Relaxed crystal structures

Ti(NO3)4 (P21/c), relaxed in HSE06+D3:
{"group": "P2_1/c", "cell": {"a": 7.777, "b": 13.643, "c": 10.351, "beta": 124.7}, "sites": [["Ti", "4e", 0.1801, 0.1709, 0.4599], ["N", "4e", 0.0009, 0.5535, 0.2651], ["N", "4e", 0.131, 0.7415, 0.0611], ["N", "4e", 0.3952, 0.178, 0.0273], ["N", "4e", 0.4843, 0.0669, 0.6538], ["O", "4e", 0.0032, 0.6823, 0.9543], ["O", "4e", 0.0187, 0.0421, 0.3657], ["O", "4e", 0.0831, 0.742, 0.6592], ["O", "4e", 0.0853, 0.133, 0.235], ["O", "4e", 0.0866, 0.0018, 0.8706], ["O", "4e", 0.2751, 0.7228, 0.57], ["O", "4e", 0.3021, 0.2206, 0.8947], ["O", "4e", 0.332, 0.0866, 0.6626], ["O", "4e", 0.3508, 0.2188, 0.1168], ["O", "4e", 0.3693, 0.5197, 0.7542], ["O", "4e", 0.4593, 0.1055, 0.5308], ["O", "4e", 0.4903, 0.6111, 0.4346]]}

Ca4TiN4 (P-1), relaxed in HSE06+D3:
{"group": "P-1", "cell": {"a": 5.887, "b": 5.922, "c": 8.807, "alpha": 71.66, "beta": 79.2, "gamma": 67.99}, "sites": [["Ca", "2i", 0.2242, 0.4232, 0.3251], ["Ca", "2i", 0.2312, 0.9563, 0.111], ["Ca", "2i", 0.2632, 0.7712, 0.5218], ["Ca", "2i", 0.2721, 0.5191, 0.9275], ["Ti", "2i", 0.2845, 0.1511, 0.7442], ["N", "2i", 0.03, 0.2908, 0.8917], ["N", "2i", 0.1115, 0.1687, 0.5745], ["N", "2i", 0.4819, 0.3653, 0.6948], ["N", "2i", 0.4903, 0.8223, 0.861]]}

LaTiO2N (I212121), relaxed in HSE06+D3:
{"group": "I2_12_12_1", "cell": {"a": 5.536, "b": 5.56, "c": 7.671}, "sites": [["La", "4b", 0.25, 0.0062, 0], ["Ti", "4a", 0.7307, 0, 0.25], ["O", "4b", 0.25, 0.5718, 0], ["O", "4c", 0, 0.25, 0.2075], ["N", "4c", 0, 0.25, 0.7846]]}

Sr5Ti2N6 (C2/c), relaxed in HSE06+D3:
{"group": "C2/c", "cell": {"a": 10.416, "b": 6.634, "c": 13.465, "beta": 101.67}, "sites": [["Sr", "4e", 0, 0.1424, 0.25], ["Sr", "8f", 0.0444, 0.2364, 0.0008], ["Sr", "8f", 0.1559, 0.3814, 0.7214], ["Ti", "8f", 0.2234, 0.3893, 0.4276], ["N", "8f", 0.0543, 0.482, 0.3745], ["N", "8f", 0.1482, 0.0249, 0.6452], ["N", "8f", 0.2136, 0.0951, 0.4278]]}

Ba5Ti2N6 (P-1), relaxed in HSE06+D3:
{"group": "P-1", "cell": {"a": 6.401, "b": 9.321, "c": 9.631, "alpha": 106.57, "beta": 101.63, "gamma": 109.02}, "sites": [["Ba", "2i", 0.0369, 0.2253, 0.044], ["Ba", "2i", 0.1453, 0.3563, 0.4452], ["Ba", "2i", 0.1941, 0.4815, 0.8573], ["Ba", "2i", 0.2056, 0.9444, 0.3991], ["Ba", "2i", 0.4202, 0.0903, 0.8757], ["Ti", "2i", 0.4395, 0.652, 0.3091], ["Ti", "2i", 0.4698, 0.7425, 0.7065], ["N", "2i", 0.2402, 0.7484, 0.8013], ["N", "2i", 0.2427, 0.6605, 0.1449], ["N", "2i", 0.2561, 0.1962, 0.6611], ["N", "2i", 0.2547, 0.0666, 0.1813], ["N", "2i", 0.3476, 0.7122, 0.4926], ["N", "2i", 0.4541, 0.4372, 0.2749]]}

SrTiN2 (P4/nmm), relaxed in HSE06+D3:
{"group": "P4/nmm", "origin": 2, "cell": {"a": 3.827, "c": 7.574}, "sites": [["Sr", "2c", 0.25, 0.25, 0.3386], ["Ti", "2c", 0.25, 0.25, 0.9124], ["N", "2a", 0.75, 0.25, 0], ["N", "2c", 0.25, 0.25, 0.6745]]}

ZnTiN2 (Pna21), relaxed in HSE06+D3:
{"group": "Pna2_1", "cell": {"a": 5.611, "b": 6.481, "c": 5.122}, "sites": [["Zn", "4a", 0.0867, 0.1237, 0], ["Ti", "4a", 0.0834, 0.626, -0.0001], ["N", "4a", 0.0698, 0.6137, 0.6286], ["N", "4a", 0.0904, 0.1358, 0.6026]]}

(NH4)2TiF6 (P-3m1), relaxed in HSE06+D3:
{"group": "P-3m1", "cell": {"a": 5.929, "c": 4.658}, "sites": [["N", "2d", "1/3", "2/3", 0.3116], ["H", "2d", "1/3", "2/3", 0.0928], ["H", "6i", 0.24, 0.76, 0.3874], ["Ti", "1a", 0, 0, 0], ["F", "6i", 0.1497, 0.8503, 0.7734]]}
